Relaxed structures from a DFT study of Al at the coincidence interface of Cu(111) with Ru(0001)

They can include metastable forms and reference structures, such as a clean host or a free molecule. Learned potentials proposed many of the starting structures, and made any amorphous part.

A periodic cell (AlCu90Ru48), relaxed in r2SCAN with the first 25 atoms held:
139
Lattice="8.8487 2.1895 0 -6.3205 6.5684 0 0 0 23.3596" pbc="T T T"
Ru 1.865 1.82 19.224
Ru -0.64 2.51 19.224
Ru 6.286 2.876 19.211
Ru 3.736 3.631 19.201
Ru 1.248 4.398 19.211
Ru -1.245 5.075 19.206
Ru 5.706 5.415 19.201
Ru -3.764 5.81 19.211
Ru 3.176 6.228 19.201
Ru -6.305 6.564 19.224
Ru 0.625 6.946 19.206
Ru -1.931 7.631 19.206
Cu 0.414 1.442 21.442
Cu 3.009 1.428 21.478
Cu 5.542 1.465 21.459
Cu 1.751 3.516 21.503
Cu -0.872 3.696 21.478
Cu 6.797 3.752 21.503
Cu 0.398 5.747 21.459
Cu -4.779 5.815 21.503
Cu -2.171 5.871 21.459
Cu 1.633 7.959 21.478
Cu 4.341 3.645 21.597
Cu -3.459 3.742 21.597
Cu 2.886 5.696 21.597
Cu 1.692 0.73 0.177
Cu -2.11 2.917 0.221
Cu 0.404 2.89 0.177
Cu 2.972 2.895 0.222
Cu 5.533 2.888 0.232
Cu 8.028 2.884 0.176
Cu 1.654 5.047 0.235
Cu -3.384 5.137 0.234
Cu -0.867 5.096 0.191
Cu 0.431 7.249 0.191
Cu -2.083 7.297 0.191
Cu 2.941 7.261 0.221
Cu 4.217 5.087 0.28
Cu 6.778 2.149 2.265
Cu -0.83 2.151 2.26
Cu 1.694 2.17 2.262
Cu 4.239 2.169 2.273
Cu 0.415 4.342 2.269
Cu 2.957 4.349 2.296
Cu 5.5 4.346 2.293
Cu -2.099 4.356 2.274
Cu -5.871 6.545 2.261
Cu -0.826 6.542 2.257
Cu 1.704 6.532 2.274
Cu -3.351 6.566 2.269
Cu 4.232 6.551 2.295
Cu 0.452 1.429 4.335
Cu 2.976 1.44 4.332
Cu 5.511 1.427 4.319
Cu -3.34 3.614 4.344
Cu -0.821 3.605 4.332
Cu 1.703 3.62 4.341
Cu 4.239 3.619 4.345
Cu 6.776 3.606 4.336
Cu -4.596 5.818 4.338
Cu -2.077 5.808 4.322
Cu 0.449 5.804 4.322
Cu 2.981 5.811 4.346
Cu 1.728 7.996 4.327
Cu 1.736 0.705 6.41
Cu -2.067 2.86 6.404
Cu 0.456 2.88 6.412
Cu 2.974 2.897 6.403
Cu 5.512 2.878 6.39
Cu 8.059 2.879 6.404
Cu -3.317 5.067 6.394
Cu -0.799 5.061 6.373
Cu 1.726 5.084 6.396
Cu 4.255 5.074 6.41
Cu -2.067 7.265 6.371
Cu 0.475 7.267 6.368
Cu 3.014 7.276 6.397
Cu 4.22 2.15 8.427
Cu 6.782 2.154 8.435
Cu -2.035 4.295 8.444
Cu -0.777 6.523 8.384
Cu 1.775 6.57 8.432
Cu -0.787 2.127 8.496
Cu 1.727 2.16 8.499
Cu 5.508 4.318 8.479
Cu 0.488 4.351 8.454
Cu 2.991 4.364 8.48
Cu -5.821 6.539 8.49
Cu -3.302 6.508 8.45
Cu 4.29 6.523 8.476
Cu 5.431 1.397 10.416
Cu -1.926 5.708 10.447
Cu 0.564 5.911 10.44
Cu 2.959 1.287 10.532
Cu -0.648 3.616 10.542
Cu 1.682 8.106 10.52
Cu 0.476 1.421 10.595
Al -3.268 3.555 10.631
Cu 1.792 3.639 10.561
Cu 4.193 3.551 10.558
Cu 6.721 3.608 10.553
Cu -4.555 5.745 10.557
Cu 3.019 5.875 10.578
Ru 1.47 0.364 12.816
Ru 3.386 2.194 12.826
Ru 0.815 2.885 12.812
Ru 7.822 3.242 12.817
Ru -1.705 3.636 12.828
Ru 5.289 3.993 12.825
Ru 2.729 4.687 12.829
Ru 0.179 5.415 12.835
Ru -2.354 6.223 12.834
Ru 4.592 6.566 12.829
Ru 2.105 7.237 12.83
Ru -0.389 8.007 12.837
Ru 1.891 1.808 14.942
Ru -0.645 2.529 14.944
Ru 6.316 2.9 14.939
Ru 1.257 4.356 14.935
Ru -1.283 5.088 14.925
Ru 0.629 6.906 14.919
Ru -1.901 7.651 14.918
Ru 2.526 8.731 14.944
Ru 3.786 3.637 14.957
Ru 5.673 5.45 14.953
Ru -3.801 5.819 14.952
Ru 3.155 6.175 14.968
Ru 3.363 2.168 17.098
Ru 0.833 2.904 17.097
Ru 7.786 3.258 17.099
Ru -1.69 3.628 17.098
Ru 5.257 3.985 17.116
Ru 2.726 4.73 17.117
Ru 0.199 5.46 17.076
Ru -2.315 6.186 17.078
Ru 4.638 6.549 17.116
Ru -4.847 6.916 17.101
Ru 2.097 7.281 17.101
Ru -0.43 8.001 17.079

A periodic cell (AlCu90Ru48), relaxed in r2SCAN with the first 25 atoms held:
139
Lattice="8.8487 2.1895 0 -6.3205 6.5684 0 0 0 23.3596" pbc="T T T"
Ru 1.865 1.82 19.224
Ru -0.64 2.51 19.224
Ru 6.286 2.876 19.211
Ru 3.736 3.631 19.201
Ru 1.248 4.398 19.211
Ru -1.245 5.075 19.206
Ru 5.706 5.415 19.201
Ru -3.764 5.81 19.211
Ru 3.176 6.228 19.201
Ru -6.305 6.564 19.224
Ru 0.625 6.946 19.206
Ru -1.931 7.631 19.206
Cu 0.414 1.442 21.442
Cu 3.009 1.428 21.478
Cu 5.542 1.465 21.459
Cu 1.751 3.516 21.503
Cu -0.872 3.696 21.478
Cu 6.797 3.752 21.503
Cu 0.398 5.747 21.459
Cu -4.779 5.815 21.503
Cu -2.171 5.871 21.459
Cu 1.633 7.959 21.478
Cu 4.341 3.645 21.597
Cu -3.459 3.742 21.597
Cu 2.886 5.696 21.597
Cu 1.691 0.732 0.176
Cu -2.111 2.918 0.222
Cu 0.402 2.891 0.177
Cu 2.971 2.896 0.222
Cu 5.532 2.89 0.233
Cu 8.026 2.885 0.176
Cu 1.653 5.049 0.235
Cu -3.386 5.138 0.234
Cu -0.868 5.097 0.192
Cu 0.43 7.25 0.19
Cu -2.083 7.298 0.19
Cu 2.94 7.262 0.222
Cu 4.216 5.088 0.28
Cu -0.833 2.154 2.261
Cu 1.691 2.173 2.261
Cu 4.236 2.171 2.273
Cu 6.775 2.151 2.265
Cu 0.413 4.344 2.27
Cu 5.497 4.349 2.294
Cu -2.103 4.359 2.275
Cu 2.954 4.351 2.295
Cu -5.873 6.548 2.26
Cu -0.828 6.544 2.259
Cu 1.7 6.534 2.274
Cu -3.353 6.568 2.268
Cu 4.229 6.553 2.295
Cu 0.449 1.432 4.335
Cu 2.973 1.443 4.331
Cu 5.508 1.431 4.321
Cu -3.345 3.618 4.347
Cu -0.825 3.61 4.333
Cu 1.698 3.623 4.341
Cu 4.236 3.622 4.344
Cu 6.772 3.61 4.336
Cu -4.599 5.821 4.336
Cu -2.081 5.813 4.324
Cu 0.445 5.808 4.324
Cu 2.977 5.813 4.346
Cu 1.726 7.999 4.327
Cu 1.731 0.707 6.409
Cu -2.073 2.864 6.404
Cu 0.448 2.885 6.412
Cu 2.968 2.901 6.4
Cu 5.507 2.885 6.391
Cu 8.054 2.884 6.404
Cu -3.323 5.073 6.398
Cu -0.805 5.068 6.376
Cu 1.721 5.086 6.398
Cu 4.248 5.077 6.41
Cu -2.07 7.272 6.373
Cu 0.472 7.273 6.37
Cu 3.011 7.278 6.397
Cu 4.213 2.163 8.431
Cu 6.77 2.165 8.436
Cu -2.035 4.294 8.441
Cu -0.78 6.534 8.386
Cu 1.768 6.573 8.433
Cu -0.799 2.133 8.499
Cu 1.717 2.169 8.492
Cu 5.501 4.327 8.478
Cu 0.48 4.356 8.457
Cu 2.987 4.367 8.48
Cu -5.83 6.542 8.488
Cu -3.302 6.513 8.455
Cu 4.288 6.526 8.479
Cu 5.408 1.407 10.421
Cu -1.92 5.696 10.442
Cu 0.562 5.91 10.442
Cu 2.951 1.31 10.533
Cu -0.657 3.609 10.544
Cu 1.644 8.111 10.519
Cu 0.461 1.426 10.597
Cu -3.256 3.568 10.577
Cu 1.783 3.645 10.56
Cu 4.191 3.581 10.565
Cu 6.711 3.627 10.552
Al -4.548 5.743 10.616
Cu 3.027 5.863 10.573
Ru 1.47 0.381 12.817
Ru 3.391 2.2 12.832
Ru 0.819 2.886 12.814
Ru 7.817 3.248 12.815
Ru -1.716 3.633 12.826
Ru 5.294 4.006 12.827
Ru 2.731 4.689 12.832
Ru 0.179 5.417 12.835
Ru -2.344 6.223 12.826
Ru 4.607 6.54 12.828
Ru 2.107 7.235 12.822
Ru -0.383 8.005 12.836
Ru -0.643 2.532 14.94
Ru 6.316 2.902 14.934
Ru 1.259 4.358 14.938
Ru -1.283 5.087 14.919
Ru -3.801 5.816 14.937
Ru 0.631 6.907 14.919
Ru -1.901 7.651 14.918
Ru 2.524 8.731 14.944
Ru 1.894 1.813 14.95
Ru 3.789 3.639 14.96
Ru 5.676 5.45 14.966
Ru 3.158 6.178 14.967
Ru 3.365 2.167 17.099
Ru 0.833 2.905 17.097
Ru 7.786 3.258 17.099
Ru -1.688 3.629 17.099
Ru 5.258 3.984 17.118
Ru 2.726 4.731 17.117
Ru 0.198 5.46 17.075
Ru -2.316 6.186 17.078
Ru 4.638 6.55 17.118
Ru -4.846 6.914 17.099
Ru 2.099 7.281 17.1
Ru -0.43 8.001 17.077

A periodic cell (AlCu90Ru48), relaxed in r2SCAN with the first 25 atoms held:
139
Lattice="8.8487 2.1895 0 -6.3205 6.5684 0 0 0 23.3596" pbc="T T T"
Ru 1.865 1.82 19.224
Ru -0.64 2.51 19.224
Ru 6.286 2.876 19.211
Ru 3.736 3.631 19.201
Ru 1.248 4.398 19.211
Ru -1.245 5.075 19.206
Ru 5.706 5.415 19.201
Ru -3.764 5.81 19.211
Ru 3.176 6.228 19.201
Ru -6.305 6.564 19.224
Ru 0.625 6.946 19.206
Ru -1.931 7.631 19.206
Cu 0.414 1.442 21.442
Cu 3.009 1.428 21.478
Cu 5.542 1.465 21.459
Cu 1.751 3.516 21.503
Cu -0.872 3.696 21.478
Cu 6.797 3.752 21.503
Cu 0.398 5.747 21.459
Cu -4.779 5.815 21.503
Cu -2.171 5.871 21.459
Cu 1.633 7.959 21.478
Cu 4.341 3.645 21.597
Cu -3.459 3.742 21.597
Cu 2.886 5.696 21.597
Cu 1.688 0.753 0.174
Cu -2.115 2.939 0.221
Cu 0.399 2.913 0.177
Cu 2.968 2.918 0.223
Cu 5.529 2.911 0.234
Cu 8.023 2.906 0.177
Cu -0.872 5.118 0.191
Cu 1.649 5.071 0.236
Cu -3.389 5.159 0.231
Cu -2.087 7.319 0.19
Cu 0.426 7.272 0.192
Cu 2.935 7.283 0.222
Cu 4.213 5.109 0.28
Cu -0.84 2.196 2.261
Cu 1.684 2.214 2.26
Cu 4.23 2.212 2.272
Cu 6.769 2.193 2.268
Cu -2.11 4.4 2.275
Cu 0.405 4.387 2.271
Cu 2.947 4.393 2.296
Cu 5.491 4.39 2.295
Cu -5.881 6.588 2.259
Cu -3.361 6.608 2.265
Cu -0.835 6.586 2.258
Cu 1.694 6.576 2.275
Cu 4.222 6.593 2.294
Cu 0.437 1.494 4.333
Cu 2.962 1.504 4.326
Cu 5.499 1.492 4.322
Cu -3.356 3.678 4.346
Cu -0.837 3.673 4.335
Cu 1.687 3.685 4.338
Cu 4.227 3.682 4.344
Cu 6.763 3.671 4.34
Cu -4.612 5.88 4.335
Cu -2.092 5.874 4.322
Cu 0.434 5.87 4.326
Cu 2.966 5.874 4.348
Cu 1.715 8.06 4.329
Cu 1.715 0.791 6.399
Cu -2.088 2.946 6.406
Cu 0.434 2.969 6.409
Cu 2.955 2.983 6.393
Cu 5.498 2.963 6.395
Cu 8.042 2.964 6.409
Cu -3.338 5.151 6.391
Cu -0.82 5.151 6.379
Cu 1.706 5.167 6.398
Cu 4.235 5.154 6.411
Cu -2.084 7.353 6.369
Cu 0.46 7.353 6.374
Cu 2.994 7.357 6.403
Cu 4.192 2.266 8.422
Cu -2.06 4.4 8.441
Cu -3.327 6.613 8.431
Cu -0.803 6.64 8.392
Cu 1.752 6.667 8.447
Cu -0.814 2.246 8.495
Cu 1.699 2.273 8.479
Cu 6.765 2.259 8.454
Cu 5.486 4.421 8.481
Cu 0.461 4.466 8.463
Cu 2.967 4.467 8.48
Cu -5.835 6.643 8.494
Cu 4.273 6.615 8.473
Cu 5.364 1.564 10.428
Cu -1.977 5.841 10.422
Cu 2.904 1.416 10.5
Cu -0.685 3.757 10.544
Cu -4.538 5.828 10.543
Cu 0.51 6.06 10.473
Cu 0.457 1.552 10.584
Cu -3.271 3.689 10.566
Cu 4.154 3.704 10.566
Cu 1.74 3.768 10.561
Cu 6.708 3.768 10.56
Cu 3.01 5.965 10.588
Al 1.681 8.236 10.598
Ru 3.398 2.18 12.825
Ru 0.826 2.881 12.815
Ru 7.816 3.245 12.81
Ru -1.72 3.611 12.826
Ru 5.293 3.992 12.829
Ru 2.743 4.685 12.83
Ru 0.179 5.386 12.837
Ru -2.349 6.198 12.838
Ru 4.609 6.549 12.832
Ru -4.853 6.931 12.807
Ru 2.106 7.21 12.823
Ru -0.39 7.979 12.834
Ru 1.894 1.8 14.935
Ru -0.64 2.524 14.943
Ru 6.316 2.888 14.933
Ru 1.264 4.349 14.946
Ru -1.28 5.077 14.921
Ru -3.804 5.809 14.938
Ru 0.63 6.895 14.931
Ru -1.899 7.641 14.915
Ru 2.527 8.723 14.939
Ru 3.789 3.628 14.955
Ru 5.674 5.441 14.955
Ru 3.163 6.167 14.978
Ru 3.364 2.163 17.099
Ru 0.834 2.898 17.097
Ru 7.787 3.253 17.097
Ru -1.689 3.623 17.096
Ru 5.258 3.98 17.116
Ru 2.728 4.725 17.119
Ru 0.198 5.454 17.078
Ru -2.317 6.181 17.078
Ru 4.64 6.546 17.12
Ru -4.846 6.91 17.1
Ru 2.098 7.277 17.099
Ru -0.431 7.996 17.078

A periodic cell (AlCu90Ru48), relaxed in r2SCAN with the first 25 atoms held:
139
Lattice="8.8487 2.1895 0 -6.3205 6.5684 0 0 0 23.3596" pbc="T T T"
Ru 1.865 1.82 19.224
Ru -0.64 2.51 19.224
Ru 6.286 2.876 19.211
Ru 3.736 3.631 19.201
Ru 1.248 4.398 19.211
Ru -1.245 5.075 19.206
Ru 5.706 5.415 19.201
Ru -3.764 5.81 19.211
Ru 3.176 6.228 19.201
Ru -6.305 6.564 19.224
Ru 0.625 6.946 19.206
Ru -1.931 7.631 19.206
Cu 0.414 1.442 21.442
Cu 3.009 1.428 21.478
Cu 5.542 1.465 21.459
Cu 1.751 3.516 21.503
Cu -0.872 3.696 21.478
Cu 6.797 3.752 21.503
Cu 0.398 5.747 21.459
Cu -4.779 5.815 21.503
Cu -2.171 5.871 21.459
Cu 1.633 7.959 21.478
Cu 4.341 3.645 21.597
Cu -3.459 3.742 21.597
Cu 2.886 5.696 21.597
Cu 1.687 0.737 0.175
Cu -2.116 2.924 0.221
Cu 0.398 2.897 0.176
Cu 2.967 2.902 0.221
Cu 5.527 2.895 0.233
Cu 8.022 2.891 0.176
Cu -3.391 5.144 0.232
Cu -0.873 5.103 0.191
Cu 1.648 5.055 0.234
Cu -2.088 7.303 0.191
Cu 0.425 7.256 0.191
Cu 2.935 7.268 0.221
Cu 4.211 5.094 0.28
Cu -0.842 2.166 2.26
Cu 1.682 2.184 2.259
Cu 4.227 2.182 2.273
Cu 6.766 2.163 2.267
Cu -2.112 4.37 2.275
Cu 0.403 4.356 2.268
Cu 2.944 4.362 2.294
Cu 5.488 4.36 2.293
Cu 1.691 6.545 2.275
Cu -5.883 6.558 2.26
Cu -3.364 6.579 2.267
Cu -0.838 6.555 2.259
Cu 4.22 6.564 2.294
Cu 0.434 1.449 4.33
Cu 5.494 1.447 4.322
Cu 2.957 1.46 4.329
Cu -3.359 3.635 4.344
Cu -0.839 3.627 4.332
Cu 1.684 3.639 4.338
Cu 4.222 3.639 4.343
Cu 6.758 3.627 4.337
Cu -4.616 5.837 4.336
Cu -2.097 5.831 4.323
Cu 0.43 5.823 4.324
Cu 2.963 5.829 4.344
Cu 1.71 8.015 4.329
Cu 1.708 0.731 6.404
Cu -2.091 2.888 6.4
Cu 0.431 2.907 6.406
Cu 2.952 2.924 6.398
Cu 5.49 2.906 6.393
Cu 8.036 2.904 6.404
Cu -3.344 5.094 6.394
Cu -0.827 5.091 6.375
Cu 1.703 5.108 6.394
Cu 4.231 5.099 6.409
Cu -2.091 7.295 6.373
Cu 0.452 7.291 6.373
Cu 2.99 7.297 6.399
Cu 4.19 2.192 8.433
Cu 6.747 2.185 8.44
Cu -2.067 4.325 8.441
Cu 0.457 4.392 8.447
Cu -3.333 6.537 8.44
Cu -0.814 6.561 8.392
Cu 1.745 6.597 8.439
Cu -0.822 2.166 8.491
Cu 1.698 2.195 8.488
Cu 2.967 4.397 8.478
Cu 5.48 4.354 8.477
Cu 4.263 6.55 8.478
Cu -5.854 6.565 8.489
Cu 5.38 1.447 10.429
Cu -1.989 5.735 10.438
Cu 0.51 5.958 10.445
Cu 2.935 1.318 10.524
Cu -0.684 3.673 10.537
Cu 1.627 8.13 10.531
Al 0.446 1.453 10.642
Cu -3.287 3.597 10.572
Cu 4.16 3.617 10.568
Cu 1.753 3.696 10.553
Cu 6.688 3.659 10.551
Cu -4.572 5.76 10.552
Cu 2.995 5.905 10.575
Ru 3.396 2.193 12.825
Ru 0.824 2.897 12.818
Ru 7.803 3.237 12.817
Ru -1.722 3.628 12.826
Ru 5.293 3.999 12.828
Ru 2.736 4.692 12.827
Ru 0.185 5.409 12.836
Ru -2.346 6.211 12.837
Ru 4.61 6.556 12.829
Ru -4.837 6.922 12.819
Ru 2.113 7.232 12.825
Ru -0.383 8.001 12.836
Ru 1.895 1.807 14.939
Ru -0.643 2.53 14.94
Ru 6.316 2.898 14.943
Ru 1.264 4.355 14.946
Ru -1.278 5.082 14.919
Ru -3.8 5.813 14.948
Ru 0.634 6.904 14.92
Ru -1.899 7.648 14.917
Ru 2.527 8.728 14.941
Ru 3.789 3.634 14.957
Ru 5.676 5.448 14.959
Ru 3.162 6.175 14.962
Ru 3.364 2.166 17.099
Ru 0.834 2.902 17.097
Ru 7.788 3.257 17.098
Ru -1.688 3.627 17.098
Ru 5.258 3.984 17.117
Ru 2.729 4.73 17.117
Ru 0.199 5.459 17.075
Ru -2.313 6.185 17.078
Ru 4.639 6.547 17.119
Ru -4.846 6.914 17.099
Ru 2.099 7.28 17.099
Ru -0.429 7.998 17.078

A periodic cell (AlCu90Ru48), relaxed in r2SCAN with the first 25 atoms held:
139
Lattice="8.8487 2.1895 0 -6.3205 6.5684 0 0 0 23.3596" pbc="T T T"
Ru 1.865 1.82 19.224
Ru -0.64 2.51 19.224
Ru 6.286 2.876 19.211
Ru 3.736 3.631 19.201
Ru 1.248 4.398 19.211
Ru -1.245 5.075 19.206
Ru 5.706 5.415 19.201
Ru -3.764 5.81 19.211
Ru 3.176 6.228 19.201
Ru -6.305 6.564 19.224
Ru 0.625 6.946 19.206
Ru -1.931 7.631 19.206
Cu 0.414 1.442 21.442
Cu 3.009 1.428 21.478
Cu 5.542 1.465 21.459
Cu 1.751 3.516 21.503
Cu -0.872 3.696 21.478
Cu 6.797 3.752 21.503
Cu 0.398 5.747 21.459
Cu -4.779 5.815 21.503
Cu -2.171 5.871 21.459
Cu 1.633 7.959 21.478
Cu 4.341 3.645 21.597
Cu -3.459 3.742 21.597
Cu 2.886 5.696 21.597
Cu 1.705 0.709 0.178
Cu -2.099 2.897 0.222
Cu 0.416 2.869 0.177
Cu 2.983 2.873 0.222
Cu 5.544 2.868 0.23
Cu 8.039 2.863 0.175
Cu 1.666 5.025 0.234
Cu -3.371 5.116 0.238
Cu -0.855 5.075 0.193
Cu 0.443 7.228 0.189
Cu 2.954 7.24 0.222
Cu -2.071 7.276 0.191
Cu 4.229 5.067 0.281
Cu -0.807 2.112 2.259
Cu 1.718 2.13 2.264
Cu 4.261 2.13 2.273
Cu 6.799 2.11 2.262
Cu -2.077 4.316 2.277
Cu 0.438 4.301 2.269
Cu 2.979 4.308 2.296
Cu 5.521 4.307 2.293
Cu -5.848 6.505 2.26
Cu -3.327 6.527 2.272
Cu -0.803 6.502 2.258
Cu 1.725 6.49 2.273
Cu 4.254 6.512 2.298
Cu 0.487 1.368 4.333
Cu 3.012 1.383 4.338
Cu -0.787 3.546 4.332
Cu 6.809 3.548 4.333
Cu -3.308 3.557 4.348
Cu 1.736 3.56 4.343
Cu 4.272 3.562 4.347
Cu 0.481 5.743 4.323
Cu -4.561 5.761 4.339
Cu -2.042 5.751 4.327
Cu 3.013 5.751 4.347
Cu -0.777 7.937 4.32
Cu 1.761 7.936 4.323
Cu 1.785 0.628 6.412
Cu -2.024 2.784 6.402
Cu 0.501 2.796 6.412
Cu 3.019 2.821 6.412
Cu 5.554 2.803 6.386
Cu 8.103 2.799 6.396
Cu -3.27 4.993 6.401
Cu -0.757 4.978 6.379
Cu 1.767 5.003 6.398
Cu 4.295 5.001 6.413
Cu -2.018 7.188 6.382
Cu 0.515 7.186 6.366
Cu 3.06 7.199 6.392
Cu 4.279 2.061 8.44
Cu 6.828 2.061 8.42
Cu -0.722 6.411 8.4
Cu 1.832 6.478 8.418
Cu -0.741 2.023 8.488
Cu 1.789 2.058 8.51
Cu -1.985 4.192 8.462
Cu 0.545 4.235 8.456
Cu 5.555 4.228 8.468
Cu 3.047 4.276 8.49
Cu -5.764 6.449 8.477
Cu -3.241 6.413 8.467
Cu 4.346 6.439 8.478
Cu 0.686 5.759 10.429
Cu -0.8 7.828 10.412
Cu -0.597 3.455 10.546
Cu 6.755 3.505 10.537
Al -1.858 5.533 10.549
Cu 1.737 8.01 10.487
Cu 3.049 1.182 10.562
Cu 0.537 1.316 10.588
Cu -3.239 3.441 10.579
Cu 4.266 3.445 10.56
Cu 1.871 3.514 10.57
Cu -4.507 5.67 10.566
Cu 3.116 5.78 10.565
Ru 1.462 0.364 12.822
Ru -1.029 1.074 12.813
Ru 5.924 1.468 12.844
Ru 3.368 2.214 12.831
Ru 0.812 2.892 12.815
Ru -1.725 3.653 12.813
Ru 5.287 4.015 12.827
Ru 2.717 4.701 12.829
Ru 0.168 5.445 12.829
Ru -2.374 6.257 12.831
Ru 4.605 6.55 12.826
Ru 2.105 7.243 12.827
Ru 4.417 1.097 14.935
Ru 1.884 1.816 14.944
Ru -0.651 2.542 14.94
Ru 6.312 2.913 14.939
Ru 1.248 4.367 14.928
Ru -1.288 5.096 14.927
Ru 0.622 6.918 14.913
Ru 2.52 8.74 14.936
Ru 3.784 3.648 14.954
Ru 5.672 5.461 14.965
Ru -3.81 5.821 14.958
Ru 3.156 6.186 14.954
Ru 3.359 2.175 17.097
Ru 0.83 2.91 17.096
Ru 7.785 3.263 17.1
Ru -1.69 3.633 17.1
Ru 5.255 3.99 17.118
Ru 2.723 4.736 17.112
Ru 0.197 5.467 17.075
Ru -2.318 6.191 17.077
Ru 4.635 6.552 17.121
Ru -4.851 6.92 17.101
Ru 2.096 7.285 17.098
Ru -0.43 8.007 17.081

A periodic cell (AlCu90Ru48), relaxed in r2SCAN with the first 25 atoms held:
139
Lattice="8.8487 2.1895 0 -6.3205 6.5684 0 0 0 23.3596" pbc="T T T"
Ru 1.865 1.82 19.224
Ru -0.64 2.51 19.224
Ru 6.286 2.876 19.211
Ru 3.736 3.631 19.201
Ru 1.248 4.398 19.211
Ru -1.245 5.075 19.206
Ru 5.706 5.415 19.201
Ru -3.764 5.81 19.211
Ru 3.176 6.228 19.201
Ru -6.305 6.564 19.224
Ru 0.625 6.946 19.206
Ru -1.931 7.631 19.206
Cu 0.414 1.442 21.442
Cu 3.009 1.428 21.478
Cu 5.542 1.465 21.459
Cu 1.751 3.516 21.503
Cu -0.872 3.696 21.478
Cu 6.797 3.752 21.503
Cu 0.398 5.747 21.459
Cu -4.779 5.815 21.503
Cu -2.171 5.871 21.459
Cu 1.633 7.959 21.478
Cu 4.341 3.645 21.597
Cu -3.459 3.742 21.597
Cu 2.886 5.696 21.597
Cu 1.684 0.738 0.174
Cu -2.119 2.924 0.222
Cu 0.395 2.897 0.175
Cu 2.964 2.902 0.22
Cu 5.525 2.896 0.232
Cu 8.019 2.891 0.175
Cu -3.393 5.144 0.232
Cu -0.876 5.103 0.191
Cu 1.645 5.055 0.234
Cu -2.091 7.304 0.19
Cu 0.423 7.256 0.19
Cu 2.932 7.268 0.22
Cu 4.209 5.095 0.279
Cu -0.847 2.167 2.259
Cu 1.677 2.184 2.257
Cu 4.223 2.184 2.271
Cu 6.761 2.165 2.266
Cu -2.118 4.372 2.275
Cu 0.398 4.356 2.268
Cu 2.939 4.362 2.292
Cu 5.482 4.362 2.292
Cu 1.685 6.546 2.273
Cu -5.888 6.559 2.255
Cu -3.368 6.579 2.266
Cu -0.842 6.556 2.259
Cu 4.214 6.564 2.293
Cu 0.427 1.45 4.327
Cu 2.954 1.462 4.324
Cu 5.489 1.451 4.321
Cu -3.368 3.637 4.345
Cu -0.848 3.63 4.333
Cu 1.677 3.638 4.337
Cu 4.215 3.64 4.343
Cu 6.75 3.631 4.333
Cu -4.623 5.839 4.332
Cu -2.102 5.833 4.324
Cu 0.424 5.825 4.324
Cu 2.954 5.828 4.341
Cu 1.704 8.017 4.324
Cu 1.705 0.738 6.398
Cu -2.104 2.891 6.403
Cu 0.419 2.913 6.406
Cu 2.943 2.926 6.396
Cu 5.481 2.909 6.392
Cu 8.02 2.909 6.398
Cu -3.349 5.096 6.392
Cu -0.835 5.094 6.379
Cu 1.693 5.105 6.395
Cu 4.221 5.099 6.409
Cu -2.097 7.3 6.373
Cu 0.44 7.293 6.371
Cu 2.98 7.293 6.393
Cu 4.176 2.197 8.432
Cu -2.077 4.328 8.442
Cu -3.334 6.546 8.447
Cu -0.826 6.564 8.394
Cu 1.726 6.587 8.441
Cu -0.841 2.174 8.499
Cu 1.684 2.213 8.493
Cu 6.727 2.185 8.451
Cu 0.442 4.391 8.457
Cu 2.956 4.4 8.479
Cu 5.47 4.352 8.479
Cu 4.262 6.544 8.482
Al -5.862 6.568 8.509
Cu 5.346 1.45 10.436
Cu -2.008 5.731 10.438
Cu 0.486 5.967 10.449
Cu 2.892 1.337 10.527
Cu -0.696 3.658 10.54
Cu 0.427 1.46 10.605
Cu -3.299 3.599 10.575
Cu 4.146 3.625 10.57
Cu 1.735 3.7 10.561
Cu 6.68 3.666 10.562
Cu -4.585 5.763 10.571
Cu 2.977 5.909 10.582
Cu 1.61 8.143 10.551
Ru 1.471 0.365 12.819
Ru 3.397 2.189 12.826
Ru 0.823 2.88 12.817
Ru 7.818 3.243 12.815
Ru -1.72 3.627 12.828
Ru 5.292 4.001 12.829
Ru 2.738 4.689 12.83
Ru 0.186 5.404 12.836
Ru -2.345 6.213 12.837
Ru 4.608 6.554 12.833
Ru 2.114 7.234 12.83
Ru -0.377 7.999 12.835
Ru 1.895 1.807 14.941
Ru -0.641 2.529 14.941
Ru 6.317 2.897 14.938
Ru 1.264 4.354 14.942
Ru -1.277 5.083 14.92
Ru -3.799 5.814 14.941
Ru 0.634 6.903 14.922
Ru -1.897 7.647 14.919
Ru 2.528 8.729 14.942
Ru 3.79 3.633 14.958
Ru 5.677 5.447 14.96
Ru 3.162 6.174 14.966
Ru 3.365 2.166 17.099
Ru 0.834 2.902 17.098
Ru 7.788 3.257 17.098
Ru -1.688 3.627 17.099
Ru 5.259 3.983 17.117
Ru 2.728 4.729 17.117
Ru 0.2 5.458 17.076
Ru -2.314 6.184 17.078
Ru 4.64 6.548 17.118
Ru -4.844 6.913 17.1
Ru 2.1 7.279 17.099
Ru -0.429 7.999 17.078
